Relaxed surfaces of Ba2AlGe2 (Ibam)

Miller indices refer to the conventional cell with roughly a = 7.2 Å, b = 13.9 Å, c = 6.6 Å. A slab's termination, or an adsorbate's site, needn't be the most stable one. Unless it was free, the lattice is the bulk crystal's, which may come from another functional.

A (110) slab (4 Al, 8 Ba and 8 Ge atoms), relaxed in r2SCAN:
20
Lattice="6.4832 0 0 3.2416 7.8143 0 0 0 27.8905" pbc="T T F"
Ba 6.483 0.571 8.08
Ge 3.242 0.502 8.869
Ba 6.483 5.026 9.658
Ge 3.242 5.875 10.249
Al 4.916 7.765 10.855
Al 8.051 7.765 10.855
Ge 6.483 1.924 11.245
Ba 3.242 2.782 11.737
Ge 6.483 7.198 12.793
Ba 3.242 7.097 13.706
Ba 6.483 3.979 14.184
Ge 3.242 3.877 15.098
Ba 3.242 0.479 16.154
Ge 6.483 1.337 16.645
Al 1.674 3.311 17.036
Al 4.809 3.311 17.036
Ge 6.483 5.201 17.641
Ba 3.242 6.05 18.232
Ge 3.242 2.759 19.022
Ba 6.483 2.69 19.81

A (010) slab (4 Al, 8 Ba and 8 Ge atoms), relaxed in r2SCAN:
20
Lattice="6.4832 0 0 0 7.1394 0 0 0 26.6773" pbc="T T F"
Ba 3.242 1.454 7.913
Ba 0 5.685 7.913
Ge 0 2.138 8.45
Ge 3.242 5.001 8.45
Al 1.621 3.57 9.916
Al 4.862 3.57 9.916
Ge 3.242 2.139 11.319
Ge 0 5 11.319
Ba 0 1.327 11.843
Ba 3.242 5.813 11.843
Ba 3.242 2.243 14.834
Ba 0 4.897 14.834
Ge 0 1.43 15.359
Ge 3.242 5.709 15.359
Al 1.621 0 16.761
Al 4.862 0 16.761
Ge 3.242 1.431 18.227
Ge 0 5.708 18.227
Ba 0 2.115 18.764
Ba 3.242 5.024 18.764

A (123) slab (12 Al, 24 Ba and 24 Ge atoms), relaxed in r2SCAN:
60
Lattice="8.46 0 0 -3.0616 19.1839 0 0 0 28.0666" pbc="T T F"
Ba 6.286 10.755 8.537
Ge -0.557 7.457 8.673
Al 6.045 5.902 8.861
Ba 2.223 2.24 9.069
Ba 2.845 7.426 9.129
Ba -2.015 16.095 9.18
Ge 3.295 10.758 9.695
Al 1.551 12.441 9.704
Ge 0.038 18.436 9.832
Ge 4.715 4.231 9.949
Ge -0.67 13.218 10.148
Ge 6.12 8.081 10.345
Ba 5.924 0.934 10.802
Al -2.203 18.969 10.82
Ba 1.856 15.675 11.093
Ba -0.392 5.152 11.445
Ba 0.498 9.656 11.366
Al 4.789 6.238 11.607
Ge 3.033 12.356 11.793
Ge 4.79 17.231 11.809
Ge 0.534 1.993 11.921
Ge 2.451 7.025 12.337
Al 0.541 12.836 12.485
Ba 4.712 9.561 12.803
Ba 5.863 13.94 12.803
Ba 3.502 3.628 13.144
Ba -0.359 18.195 13.344
Al 7.834 0.116 13.426
Ge 5.96 5.958 13.874
Ge -0.743 11.158 14.03
Ge 0.644 14.887 14.036
Ge 5.463 0.903 14.192
Al 3.59 6.745 14.641
Ba 0.261 7.85 14.723
Ba 7.921 3.232 14.923
Ba 2.498 12.104 15.264
Ba 3.65 16.484 15.263
Al -0.639 13.209 15.581
Ge -2.549 19.02 15.729
Ge 2.429 4.868 16.146
Ge 3.572 8.814 16.257
Ge 5.328 13.689 16.273
Al 6.635 0.623 16.46
Ba 3.355 1.709 16.622
Ba -0.596 16.388 16.7
Ba 6.506 10.369 16.973
Al 2.105 7.075 17.246
Ba 5.499 5.927 17.264
Ge 2.241 17.963 17.722
Ge 0.572 12.826 17.918
Ge 6.708 2.63 18.118
Ge -0.136 7.609 18.235
Al -1.649 13.603 18.363
Ge 5.067 15.286 18.371
Ba 1.917 9.95 18.886
Ba -2.943 18.619 18.938
Ba 0.741 4.621 18.998
Al 5.378 0.959 19.205
Ge 0.458 18.588 19.393
Ba 2.075 15.29 19.53

A (123) slab (18 Al, 36 Ba and 36 Ge atoms), relaxed in r2SCAN:
90
Lattice="8.46 0 0 -3.0616 19.1839 0 0 0 34.0141" pbc="T T F"
Ba 6.293 10.716 8.506
Ge -0.496 7.404 8.686
Al 6.092 5.848 8.831
Ba 2.256 2.196 9.032
Ba 2.906 7.394 9.02
Ba -2.031 16.072 9.178
Ge 3.3 10.703 9.732
Al 1.534 12.387 9.67
Ge 0.053 18.382 9.815
Ge 4.735 4.192 9.913
Ge -0.684 13.175 10.117
Ge 6.108 8.041 10.263
Ba 5.947 0.909 10.819
Al -2.178 18.952 10.805
Ba 1.844 15.66 11.017
Ba 0.46 9.582 11.353
Ba -0.326 5.137 11.452
Al 4.797 6.207 11.547
Ge 3.049 12.32 11.744
Ge 4.795 17.235 11.812
Ge 0.598 1.973 11.903
Ge 2.483 7.067 12.22
Al 0.541 12.845 12.438
Ba 4.768 9.53 12.831
Ba 5.872 13.977 12.83
Ba 3.539 3.576 13.151
Al 7.914 0.156 13.424
Ba -0.358 18.192 13.403
Ge 6.021 6.02 13.793
Ge -0.637 11.135 13.992
Ge 0.631 14.909 13.981
Ge 5.499 0.88 14.148
Al 3.633 6.737 14.517
Ba 0.431 7.801 14.941
Ba 7.91 3.177 14.996
Ba 3.541 16.652 15.059
Ba 2.488 12.109 15.219
Al -0.65 13.223 15.51
Ge -2.512 19.04 15.757
Ge 2.382 4.959 15.964
Ge 3.585 8.812 16.067
Ge 5.394 13.876 16.186
Al 6.57 0.507 16.47
Ba 3.447 1.655 16.818
Ba 6.461 10.522 17.038
Ba -0.583 16.221 16.976
Ba 5.493 5.905 17.196
Al 2.369 7.053 17.544
Ge 0.483 12.867 17.828
Ge 2.292 17.931 17.947
Ge 6.558 2.601 18.05
Ge -0.071 7.703 18.257
Al -1.932 13.521 18.504
Ba 3.39 14.634 18.795
Ba 1.029 4.383 19.018
Ba 2.337 10.091 18.955
Ba -3.013 18.943 19.073
Al 5.306 0.823 19.497
Ge 3.44 6.68 19.866
Ge 5.247 11.835 20.033
Ge -1.945 15.608 20.022
Ge 2.918 1.54 20.221
Al 1.025 7.403 20.59
Ba 6.235 8.551 20.611
Ba 5.401 3.984 20.863
Ba 0.005 12.766 21.184
Ba 1.11 17.213 21.183
Al 5.336 13.898 21.576
Ge 6.456 0.493 21.794
Ge -0.119 5.586 22.111
Ge 1.083 9.508 22.202
Ge 2.829 14.424 22.27
Al 4.142 1.353 22.467
Ba 0.805 2.423 22.562
Ba 5.417 17.162 22.661
Ba 4.034 11.084 22.998
Ba 2.992 6.65 23.195
Al -0.404 7.792 23.209
Ge -0.23 18.702 23.751
Ge -1.898 13.568 23.897
Ge 4.204 3.368 24.101
Ge 5.825 8.361 24.199
Al 4.343 14.357 24.344
Ge 2.577 16.041 24.282
Ba -0.551 10.671 24.836
Ba 6.033 0.166 24.994
Ba 6.683 5.364 24.982
Al 2.847 1.711 25.183
Ge 0.975 0.156 25.328
Ba -0.416 16.028 25.508

A (130) slab (6 Al, 12 Ba and 12 Ge atoms), relaxed in r2SCAN:
30
Lattice="6.4832 0 0 3.2416 12.7673 0 0 0 29.2825" pbc="T T F"
Ba 6.483 5.594 8.103
Ge 3.242 5.699 8.898
Ba 3.242 8.868 10.275
Ge 6.483 7.997 10.432
Al 1.654 6.025 10.932
Al 4.829 6.025 10.932
Ba 3.242 3.048 11.012
Ge 6.483 4.055 11.149
Ba 6.483 11.078 11.924
Ge 3.242 11.375 12.686
Ge 3.242 6.489 12.881
Ba 6.483 6.882 13.747
Ge 3.242 1.102 13.979
Ba 6.483 2.115 13.952
Al 4.81 11.977 14.641
Al 8.156 11.977 14.641
Ba 3.242 9.071 15.331
Ge 6.483 10.084 15.304
Ba 3.242 4.304 15.536
Ge 6.483 4.697 16.402
Ge 3.242 12.579 16.596
Ba 3.242 0.108 17.358
Ge 3.242 7.131 18.134
Ba 6.483 8.138 18.27
Al 1.588 5.161 18.35
Al 4.895 5.161 18.35
Ge 3.242 3.189 18.85
Ba 6.483 2.318 19.007
Ge 6.483 5.487 20.384
Ba 3.242 5.592 21.18

A (100) slab (6 Al, 12 Ba and 12 Ge atoms), relaxed in r2SCAN:
30
Lattice="6.4832 0 0 0 13.9025 0 0 0 27.3754" pbc="T T F"
Ba 0 5.129 7.996
Ba 3.242 8.774 7.996
Ge 3.242 5.539 8.738
Ge 0 8.363 8.738
Al 1.621 6.951 10.213
Al 4.862 6.951 10.213
Ba 0 1.925 11.46
Ge 0 5.433 11.532
Ge 3.242 8.469 11.532
Ba 3.242 11.977 11.46
Ge 3.242 1.445 12.3
Ba 3.242 4.899 12.299
Ba 0 9.004 12.299
Ge 0 12.457 12.3
Al 1.621 0 13.688
Al 4.862 0 13.688
Ge 0 1.445 15.075
Ba 0 4.899 15.076
Ba 3.242 9.004 15.076
Ge 3.242 12.457 15.075
Ge 3.242 5.433 15.844
Ge 0 8.469 15.844
Ba 3.242 1.925 15.915
Ba 0 11.977 15.915
Al 1.621 6.951 17.162
Al 4.862 6.951 17.162
Ge 0 5.539 18.637
Ge 3.242 8.363 18.637
Ba 3.242 5.129 19.379
Ba 0 8.774 19.379

A (321) slab (10 Al, 20 Ba and 20 Ge atoms), relaxed in r2SCAN:
50
Lattice="8.46 0 0 2.005 17.8814 0 0 0 27.7138" pbc="T T F"
Ge 3.578 9.506 7.742
Ba 6.633 8.064 8.286
Ba 4.428 12.639 8.304
Al 3.156 7.42 8.982
Ge 0.958 6.388 9.417
Ge 6.728 10.878 9.895
Al 4.349 9.85 10.173
Ge 5.651 14.987 10.209
Ba 4.898 0.038 10.384
Ba 8.747 13.516 10.419
Ba 3.15 4.527 11.013
Ba 1.142 9.27 11.051
Ge 4.486 7.485 11.176
Al 5.627 12.688 11.361
Ge 3.194 11.786 11.465
Ba 7.335 5.691 12.048
Ge 5.977 2.561 12.137
Ge 9.177 16.306 12.144
Ba 0.748 0.963 12.543
Al 6.809 15.358 12.494
Ba 3.589 14.652 13.13
Ba 5.634 9.892 13.26
Al 6.032 0.327 13.461
Ge 6.851 13.045 13.568
Ge 5.629 17.299 13.786
Ge 1.296 4.005 13.928
Ge 8.534 8.26 14.145
Al 7.347 3.096 14.253
Ba 1.29 11.413 14.454
Ba 3.335 6.653 14.584
Ba 4.171 2.46 15.171
Al 8.575 5.946 15.22
Ge 7.402 0.862 15.576
Ge 6.207 4.998 15.57
Ba 8.049 15.613 15.665
Ge 3.73 9.518 16.249
Al 1.298 8.617 16.352
Ge 2.438 13.82 16.538
Ba 5.782 12.034 16.662
Ba 3.774 16.777 16.701
Ba 8.481 3.386 17.329
Ba 6.637 7.788 17.294
Ge 1.274 6.317 17.504
Al 2.576 11.454 17.541
Ge 8.656 10.427 17.819
Ge 5.966 14.916 18.297
Al 3.769 13.885 18.732
Ba 2.496 8.666 19.41
Ba 8.751 13.241 19.427
Ge 3.346 11.798 19.972

A (112) slab (8 Al, 16 Ba and 16 Ge atoms), relaxed in r2SCAN with the first 16 atoms held:
40
Lattice="8.46 0 0 -0.0491 13.1723 0 0 0 27.1275" pbc="T T F"
Ba 5.512 6.621 11.603
Al 6.597 1.19 11.742
Al 2.342 7.776 11.742
Ba 3.427 2.344 11.881
Ge 8.393 8.544 12.314
Ba 2.398 11.014 12.696
Ge 6.575 3.5 12.917
Ge 5.327 12.845 13.453
Ba 1.044 5.331 13.675
Ge 3.509 7.801 14.056
Ba 0.065 0.828 14.49
Al 5.355 1.983 14.629
Al 1.1 8.569 14.629
Ba 6.39 9.723 14.768
Ge 2.946 2.751 15.201
Ba 5.411 5.221 15.583
Ba 3.963 3.987 7.948
Ge 6.076 6.247 8.363
Ba 2.57 12.399 8.706
Al 3.9 7.278 8.875
Al 7.658 0.434 9.036
Ba 0.408 8.01 9.044
Ge 5.36 1.112 9.384
Ba 7.88 3.812 9.839
Ge 3.348 9.449 9.944
Ge 2.391 5.574 10.288
Ba 6.314 11.013 10.919
Ge 0.597 0.391 11.059
Ge 1.12 10.754 16.024
Ge 8.342 6.98 16.353
Ba 4.059 12.511 16.574
Ge 6.643 1.88 16.903
Ge 2.777 4.424 17.192
Ba 3.018 8.09 17.327
Ge 2.064 1.891 17.512
Al 4.442 2.592 17.549
Al 8.113 9.161 17.495
Ge 5.901 10.06 18.034
Ba 8.265 4.322 18.293
Ba 8.13 12.488 18.373

A (211) slab (12 Al, 24 Ba and 24 Ge atoms), relaxed in r2SCAN:
60
Lattice="8.46 0 0 -0.4791 12.4662 0 0 0 32.8234" pbc="T T F"
Ba 6.611 5.855 8.159
Ba 3.925 2.408 8.647
Ge 0.827 4.011 8.709
Ba 4.562 10.345 8.783
Al 7.887 11.266 8.846
Ge 7.5 8.824 8.983
Al 0.506 1.597 9.266
Ge 1.805 12.27 9.333
Ge 6.695 0.521 9.514
Ba 1.933 6.974 9.516
Ge 4.47 4.94 10.744
Al 2.06 3.89 10.954
Ge 1.946 1.31 11.55
Ba 7.237 3.023 11.759
Ge 3.425 8.899 11.752
Ba 0.519 10.546 11.791
Ba 6.442 7.4 11.943
Ba 4.443 12.029 12.419
Al 3.286 6.449 12.521
Ge 0.897 5.447 12.661
Ba 3.27 3.395 14.091
Al 4.37 9.018 14.132
Ge 6.792 9.896 14.204
Ge 6.184 1.599 14.849
Ge 4.387 6.512 14.86
Ba 1.265 7.973 14.923
Ba 0.78 0.085 15.01
Ba 7.31 4.687 15.59
Al 5.534 11.598 15.646
Ge 3.111 10.649 15.721
Ge 1.329 2.65 17.102
Al 7.367 1.701 17.177
Ba 5.59 8.612 17.234
Ba 4.139 0.748 17.813
Ba 3.175 5.326 17.9
Ge 0.053 6.787 17.963
Ge 6.716 11.7 17.974
Ge 6.108 3.403 18.619
Al 0.07 4.281 18.691
Ba 1.17 9.904 18.732
Ge 3.543 7.852 20.162
Al 1.154 6.85 20.303
Ba -0.003 1.27 20.404
Ba 6.458 5.899 20.881
Ba 3.921 2.753 21.032
Ge 1.015 4.4 21.072
Ba 5.663 10.276 21.064
Ge 2.494 11.989 21.274
Al 2.38 9.409 21.87
Ge -0.03 8.359 22.08
Ge 6.684 0.311 23.309
Ba 2.507 6.324 23.308
Ge 2.635 1.028 23.49
Al 3.934 11.702 23.558
Ge 5.4 4.475 23.841
Al 5.013 2.033 23.978
Ba 8.338 2.954 24.041
Ge 3.613 9.287 24.115
Ba 0.516 10.891 24.177
Ba 6.289 7.444 24.665

A (111) slab (10 Al, 20 Ba and 20 Ge atoms), relaxed in r2SCAN with the first 20 atoms held:
50
Lattice="9.6438 0 0 4.3585 14.7077 0 0 0 27.1421" pbc="T T F"
Ba 6 2.935 11.521
Ge 8.138 9.819 11.723
Ba 10.181 3.125 12.072
Ge 12.402 9.984 12.202
Al 3.269 1.175 12.437
Al 10.27 8.529 12.437
Ge 5.495 14.426 12.672
Ba 3.358 6.578 12.802
Ge 9.759 14.592 13.15
Ba 7.538 6.768 13.353
Ba 5.537 11.072 13.789
Ge 3.316 3.249 13.992
Ba 9.718 11.262 14.34
Ge 7.58 3.414 14.47
Al 5.448 1.958 14.705
Al 2.805 9.312 14.705
Ge 10.317 7.856 14.94
Ba 8.18 0.007 15.071
Ge 4.938 8.021 15.419
Ba 2.716 0.197 15.621
Ge 12.861 12.022 8.279
Al 13.068 14.455 8.258
Ba 8.288 4.906 8.452
Ba 3.225 4.968 8.903
Ge 5.396 12.882 8.976
Ge 8.542 1.788 9.484
Ba 10.777 9.667 9.454
Ba 5.302 9.665 9.861
Ge 3.22 1.894 10.003
Al 1.085 0.557 10.064
Ge 5.912 6.335 10.115
Al 8.046 7.685 10.334
Ge 10.295 6.518 10.527
Ba 8.231 13.279 10.492
Ba 12.383 13.438 11.439
Ba 10.336 4.402 15.703
Ba 4.845 4.561 16.65
Ge 12.425 11.322 16.615
Al 5.029 10.155 16.808
Ge 7.163 11.505 17.027
Ge 5.497 1.239 17.139
Al 7.632 2.576 17.078
Ba 7.773 8.175 17.281
Ge 9.819 1.345 17.658
Ba 11.942 8.173 17.688
Ge 7.679 4.958 18.166
Ba 9.851 12.873 18.239
Ba 4.788 12.934 18.69
Al 9.651 3.385 18.884
Ge 9.858 5.818 18.863

A (141) slab (8 Al, 16 Ba and 16 Ge atoms), relaxed in r2SCAN:
40
Lattice="9.6438 0 0 3.895 11.8517 0 0 0 28.3031" pbc="T T F"
Ge 11.035 9.72 8.104
Ba 3.189 6.926 8.558
Ba 8.172 8.234 8.934
Al 3.458 10.176 9.237
Ge 5.291 8.872 10.38
Ba 6.72 0.36 10.538
Al 10.973 8.988 10.638
Ge 10.587 6.475 10.746
Ge 6.176 6.419 10.948
Ba 2.295 0.048 11.077
Ge 8.819 9.872 11.835
Ge 3.43 10.145 11.788
Ba 3.584 4.551 11.9
Al 8.517 7.294 12.045
Ba 9.13 3.983 12.159
Ge 6.302 2.722 13.269
Al 6.328 5.349 13.474
Ba 5.875 8.611 13.653
Ge 2.065 2.2 13.816
Ba 11.285 8.049 13.834
Ba 8.929 0.485 14.469
Ge 8.506 6.334 14.487
Ba 8.591 11.775 14.65
Al 4.242 3.185 14.829
Ge 4.269 5.812 15.034
Ba 11.084 4.55 16.144
Al 2.053 1.24 16.258
Ba 6.987 3.983 16.403
Ge 11.036 10.24 16.515
Ge 5.647 10.513 16.468
Ba 8.275 8.485 17.226
Ge 4.395 2.115 17.355
Ge 9.627 2.058 17.557
Al 13.137 11.397 17.666
Ba 3.851 8.174 17.765
Ge 9.174 11.514 17.923
Al 11.008 10.209 19.066
Ba 2.398 0.299 19.369
Ba 7.382 1.608 19.745
Ge 13.074 10.665 20.199

A (141) slab (12 Al, 24 Ba and 24 Ge atoms), relaxed in r2SCAN:
60
Lattice="9.6438 0 0 3.895 11.8517 0 0 0 33.9331" pbc="T T F"
Ge 11.026 9.75 8.142
Ba 3.199 6.953 8.544
Ba 8.182 8.258 8.927
Al 3.443 10.188 9.283
Ge 5.302 8.883 10.385
Ba 6.706 0.354 10.597
Ge 10.573 6.452 10.701
Al 10.97 8.966 10.675
Ge 6.174 6.418 10.871
Ba 2.324 0.044 11.141
Ba 3.566 4.544 11.811
Ge 3.439 10.119 11.822
Ge 8.836 9.842 11.912
Al 8.519 7.25 12.017
Ba 9.123 3.938 12.144
Ge 6.244 2.697 13.232
Al 6.31 5.313 13.392
Ba 5.934 8.619 13.642
Ge 2.043 2.201 13.751
Ba 11.266 8.056 13.912
Ge 8.474 6.278 14.426
Ba 8.913 0.433 14.56
Al 4.186 3.27 14.785
Ge 4.222 5.875 14.81
Ba 8.676 11.829 14.828
Al 2.007 1.343 16.216
Ba 11.102 4.657 16.255
Ge 5.893 10.616 16.411
Ba 6.901 4.227 16.55
Ge 11.228 10.219 16.717
Ge 4.164 2.392 17.216
Ba 8.491 8.383 17.383
Ge 9.5 1.994 17.522
Ba 4.291 7.954 17.678
Al 3.742 11.268 17.717
Ba 6.716 0.782 19.105
Ge 11.17 6.735 19.124
Al 11.207 9.341 19.148
Ba 2.585 0.326 19.374
Ge 6.919 6.332 19.507
Ba 4.127 4.554 20.021
Ge 3.705 10.41 20.182
Ba 9.458 3.992 20.291
Al 9.082 7.297 20.542
Ge 9.149 9.913 20.701
Ba 6.27 8.673 21.789
Al 6.873 5.361 21.917
Ge 6.556 2.769 22.021
Ge 2.309 2.492 22.112
Ba 11.826 8.067 22.122
Ba 9.174 0.715 22.792
Ge 9.218 6.193 23.062
Ge 4.819 6.159 23.232
Ba 4.791 0.405 23.336
Al 4.423 3.644 23.258
Ge 10.091 3.728 23.548
Al 2.305 2.423 24.65
Ba 7.211 4.353 25.006
Ba 2.55 5.657 25.389
Ge 4.367 2.86 25.791

A (211) slab (8 Al, 16 Ba and 16 Ge atoms), relaxed in r2SCAN:
40
Lattice="8.46 0 0 -0.4791 12.4662 0 0 0 27.9971" pbc="T T F"
Ge 0.995 3.831 7.796
Ba 4.088 2.338 8.104
Al 0.628 1.589 8.717
Ba 1.964 6.808 8.715
Ge 6.882 0.518 8.962
Ge 4.17 4.876 10.114
Al 1.791 3.824 10.244
Ba 0.161 10.913 10.219
Ge 1.97 1.342 10.884
Ba 7.065 3.099 11.039
Ge 3.005 8.947 11.018
Ba 6.158 7.329 11.052
Ba 4.351 11.959 11.505
Ge 0.64 5.537 11.818
Al 3.031 6.491 11.793
Ge 6.727 10.003 12.981
Ba 3.153 3.455 13.277
Al 4.331 9.044 13.28
Ba 0.853 0.027 14.036
Ge 6.04 1.601 14.018
Ge 4.376 6.544 13.979
Ba 1.103 8.119 13.961
Ba 7.263 4.691 14.72
Al 5.606 11.568 14.717
Ge 3.21 10.609 15.016
Al 7.385 1.655 16.204
Ge 1.316 2.609 16.179
Ba 5.586 8.653 16.492
Ba 4.258 0.817 16.945
Ba 3.351 5.046 16.958
Ge 6.932 11.665 16.979
Ge -0.014 6.804 17.113
Al 0.165 4.322 17.753
Ba 1.315 9.699 17.778
Ge 6.246 3.27 17.883
Ge 3.534 7.628 19.035
Ba -0.008 1.338 19.282
Al 1.328 6.557 19.28
Ba 6.328 5.808 19.893
Ge 0.961 4.315 20.201
